Relaxed structures from a DFT study of the reaction Hf(NEtMe)4 → Hf(NEtMe)3* + NEtMe* (dissociative adsorption) on bare monoclinic ZrO2(-111)

They can include metastable forms and reference structures, such as a clean host or a free molecule. Learned potentials proposed many of the starting structures, and made any amorphous part.

A slab (C12H32HfN4O72Zr36), relaxed in r2SCAN+rVV10 with the first 36 atoms held:
157
Lattice="11.9703 0 0 -4.9808 11.1149 0 0 0 27.5" pbc="T T F"
O 8.003 3.232 6
O 2.352 6.937 6
O -3.298 10.642 6
O 10.682 0.442 6.446
O 5.031 4.147 6.446
O -0.619 7.852 6.446
O 4.436 0.532 6.537
O -1.214 4.237 6.537
O 5.106 7.942 6.537
O 8.232 0.659 6.926
Zr 9.528 2.347 6.899
O 2.582 4.364 6.926
Zr 3.877 6.052 6.899
O -3.069 8.069 6.926
Zr -1.773 9.757 6.899
O 1.8 2.027 7.142
O 8.12 5.732 7.142
O 2.47 9.437 7.142
Zr 3.832 2.599 7.155
Zr -1.819 6.304 7.155
Zr 4.501 10.009 7.155
Zr 6.307 0.128 7.431
Zr 0.589 0.353 7.428
Zr 0.657 3.833 7.431
Zr 6.909 4.058 7.428
Zr 6.976 7.538 7.431
Zr 1.258 7.763 7.428
O 5.876 2.143 7.948
O 0.226 5.848 7.948
O 6.546 9.553 7.948
O -0.562 2.257 8.149
O 5.758 5.962 8.149
O 0.108 9.667 8.149
O 8.593 3.098 8.498
O 2.943 6.803 8.498
O -2.708 10.508 8.498
O 3.773 2.935 9.14
O -1.887 6.66 9.144
O 4.443 10.363 9.137
O 6.693 0.207 9.517
O 1.042 3.905 9.509
O 7.365 7.626 9.527
O 0.259 0.299 9.742
O 6.559 4.006 9.742
O 0.921 7.723 9.746
Zr 5.559 2.055 10.046
Zr -0.127 5.783 10.068
Zr 6.188 9.492 10.094
O -1.398 4.184 10.219
O 4.909 7.866 10.215
O 4.256 0.476 10.259
Zr -0.27 2.281 10.281
Zr 6.043 6.008 10.277
Zr 0.399 9.718 10.314
Zr 8.615 3.608 10.499
Zr 2.96 7.286 10.489
Zr -2.679 11 10.515
O 9.743 1.741 10.572
O 4.073 5.422 10.586
O -1.573 9.142 10.571
Zr 2.794 3.824 10.744
Zr 8.538 0.11 10.802
Zr -2.824 7.53 10.783
O 1.788 1.878 11.094
O 8.076 5.613 11.083
O 2.481 9.303 11.07
O 7.304 1.946 11.295
O 1.624 5.662 11.297
O -3.987 9.383 11.347
O 4.569 2.962 11.666
O -1.07 6.685 11.68
O 5.245 10.341 11.665
O -0.286 2.727 12.308
O 6.008 6.465 12.322
O 0.4 10.089 12.355
O 8.843 3.643 12.592
O 3.091 7.317 12.641
O -2.364 11.039 12.713
O 8.155 0.033 12.948
O 2.45 3.77 12.853
O -3.192 7.437 12.931
Zr 2.199 9.228 13.236
Zr 7.7 5.505 13.341
Zr 1.397 1.832 13.366
Zr 7.672 2.071 13.354
Zr 1.994 5.735 13.39
Zr -3.625 9.464 13.396
Zr 4.485 3.322 13.633
O 0.257 0.139 13.709
O 6.516 3.848 13.713
O 5.725 1.517 13.832
O 0.059 5.237 13.759
Zr -1.246 6.895 13.781
Zr -1.249 3.501 13.886
Zr 5.128 7.228 13.942
O 6.47 8.908 13.944
Zr -0.574 11.07 13.948
Zr 5.2 10.705 14.024
O 0.922 7.616 14.191
O 3.281 1.802 14.346
O 9.487 1.826 14.291
O 9.542 5.316 14.33
O 3.876 5.364 14.28
O -1.573 9.021 14.286
O 3.95 9.005 14.291
O 0.336 2.703 14.797
O 6.644 6.339 14.821
O 1.197 10.13 14.783
H -3.075 7.847 15.927
Hf 0.246 8.726 15.89
H 3.189 11.041 15.922
H 2.469 6.788 16.145
H -2.787 10.028 16.143
N 5.282 10.844 16.073
H 5.349 2.238 16.174
N -1.126 7.021 16.156
N -0.798 10.655 16.313
H -1.131 4.936 16.439
H 0.46 5.674 16.414
C 8.985 0.109 16.634
H 2.36 0.625 16.558
H 8.924 6.24 16.615
C -2.515 7.198 16.605
H 4.274 8.487 16.631
H 7.194 10.27 16.573
C -2.197 10.743 16.718
C -0.56 5.817 16.781
H 8.938 1.172 16.918
H 0.071 1.637 16.953
H 6.068 0.097 17.058
C 4.883 1.883 17.095
H 3.842 2.207 17.113
H 4.718 6.811 17.063
C 6.324 10.719 17.059
C 5.018 0.365 17.216
C 2.597 7.207 17.151
C 4.05 7.648 17.296
N 1.597 8.251 17.346
H 3.767 10.62 17.523
H -2.585 7.643 17.605
C -0.264 0.927 17.713
H 2.4 6.375 17.85
H 6.011 10.008 17.846
H -2.338 10.486 17.778
H 5.404 2.357 17.93
H 10.862 1.367 18.248
H 4.77 0.092 18.252
C -0.558 5.814 18.303
H 4.277 7.961 18.317
H 0.538 0.771 18.44
H -0.046 4.92 18.667
H -1.571 5.801 18.707
H -0.04 6.692 18.691
C 1.613 8.777 18.697
H 0.702 9.345 18.907
H 2.462 9.448 18.887
H 1.665 7.965 19.437

A slab (C12H32HfN4O72Zr36), relaxed in r2SCAN+rVV10 with the first 36 atoms held:
157
Lattice="11.9703 0 0 -4.9808 11.1149 0 0 0 27.5" pbc="T T F"
O 8.003 3.232 6
O 2.352 6.937 6
O -3.298 10.642 6
O 10.682 0.442 6.446
O 5.032 4.147 6.446
O -0.619 7.852 6.446
O 4.436 0.532 6.537
O -1.214 4.237 6.537
O 5.106 7.942 6.537
O 8.232 0.659 6.926
Zr 9.528 2.347 6.899
O 2.582 4.364 6.926
Zr 3.877 6.052 6.899
O -3.069 8.069 6.926
Zr -1.773 9.757 6.899
O 1.8 2.027 7.142
O 8.12 5.732 7.142
O 2.47 9.437 7.142
Zr 3.832 2.599 7.155
Zr -1.819 6.304 7.155
Zr 4.501 10.009 7.155
Zr 6.307 0.128 7.431
Zr 0.589 0.353 7.428
Zr 0.657 3.833 7.431
Zr 6.909 4.058 7.428
Zr 6.976 7.538 7.431
Zr 1.258 7.762 7.428
O 5.876 2.143 7.948
O 0.226 5.848 7.948
O 6.546 9.553 7.948
O -0.562 2.257 8.149
O 5.758 5.962 8.149
O 0.108 9.667 8.149
O 8.593 3.098 8.498
O 2.943 6.803 8.498
O -2.708 10.508 8.498
O 3.786 2.965 9.129
O -1.885 6.68 9.142
O 4.441 10.372 9.141
O 6.697 0.208 9.516
O 1.04 3.922 9.508
O 7.374 7.619 9.516
O 0.236 0.291 9.743
O 6.57 4.018 9.74
O 0.925 7.742 9.736
Zr 6.221 9.464 10.041
Zr 5.565 2.068 10.052
Zr -0.146 5.796 10.086
O 4.256 0.474 10.207
O -1.416 4.168 10.18
O 4.917 7.884 10.172
Zr -0.275 2.3 10.264
Zr 6.061 6.011 10.286
Zr 0.38 9.716 10.32
Zr 8.608 3.592 10.527
Zr 2.972 7.314 10.487
Zr -2.687 11.01 10.495
O 9.745 1.718 10.605
O 4.107 5.435 10.618
O -1.559 9.15 10.616
Zr 2.796 3.844 10.718
Zr 8.447 0.159 10.766
Zr -2.788 7.506 10.83
O 1.784 1.895 11.033
O 8.105 5.592 11.109
O 2.444 9.313 11.101
O 7.286 1.973 11.308
O 1.664 5.714 11.268
O -4 9.364 11.316
O 4.551 2.913 11.651
O -1.09 6.632 11.673
O 5.213 10.321 11.664
O -0.223 2.852 12.264
O 6.104 6.599 12.296
O 0.404 10.214 12.397
O 3.279 7.37 12.641
O -2.401 11.072 12.624
O 8.921 3.614 12.663
O 2.463 3.797 12.81
O 8.098 0.077 12.894
O -3.132 7.467 12.986
Zr 1.411 1.869 13.295
Zr 2.022 5.794 13.336
Zr 2.172 9.207 13.268
Zr 7.793 5.533 13.353
Zr -3.638 9.482 13.38
Zr 7.757 2.094 13.507
O 6.508 3.873 13.468
O 0.228 0.177 13.589
Zr 4.504 3.366 13.592
O 0.92 7.623 13.646
Zr 5.202 10.709 13.622
O 0.136 5.235 13.824
Zr -1.164 3.578 13.875
Zr 5.165 7.258 13.905
Zr -0.712 10.99 13.92
Zr -1.106 7.007 13.986
O 6.449 8.956 13.989
O 9.723 1.61 14.128
O 5.785 1.517 14.184
O 3.306 1.788 14.19
O 3.914 5.362 14.248
O -2.376 5.331 14.378
O 3.975 9.153 14.352
O -1.81 9.279 14.363
O 0.374 2.674 14.775
O 6.647 6.305 14.806
O 1.222 10.132 14.908
H 5.984 3.558 15.727
N 7.689 2.332 15.888
N -0.696 7.012 16.015
Hf 6.382 0.516 16.111
H 1.371 7.004 16.057
H -2.754 7.324 16.328
H 9.595 1.573 16.368
H 0.673 4.598 16.435
N 4.315 0.361 16.502
H 3.718 2.368 16.468
C 6.64 3.166 16.508
H 9.446 3.318 16.602
H 2.406 1.243 16.672
C 8.921 2.356 16.698
H 7.694 5.03 16.728
C 0.534 6.758 16.724
H 2.725 8.938 16.741
H -0.521 9.37 16.657
C -1.864 6.971 16.864
H 4.924 10.1 16.893
C 3.442 1.443 16.978
H -2.093 10.03 17.095
H 5.968 2.556 17.18
C 0.705 5.329 17.246
H -2.102 5.956 17.217
C -1.011 10.204 17.161
C 7.086 4.362 17.337
H 6.2 4.921 17.642
H 0.624 7.457 17.575
H -1.743 7.615 17.749
H 4.968 8.511 17.662
C 3.012 9.445 17.665
C 4.536 9.513 17.729
N 2.354 10.745 17.69
H 8.72 2.206 17.762
H 1.666 5.228 17.759
H -0.077 5.074 17.965
H 7.638 4.074 18.231
H -0.724 10.192 18.218
C 3.482 1.673 18.484
H 2.64 8.828 18.499
H 2.882 2.55 18.735
H 4.893 9.966 18.656
H 4.504 1.85 18.835
C 7.395 0.261 18.995
H 3.081 0.826 19.041
H 6.855 1.215 18.995
H 8.42 0.479 19.325
H 1.947 10.743 19.764
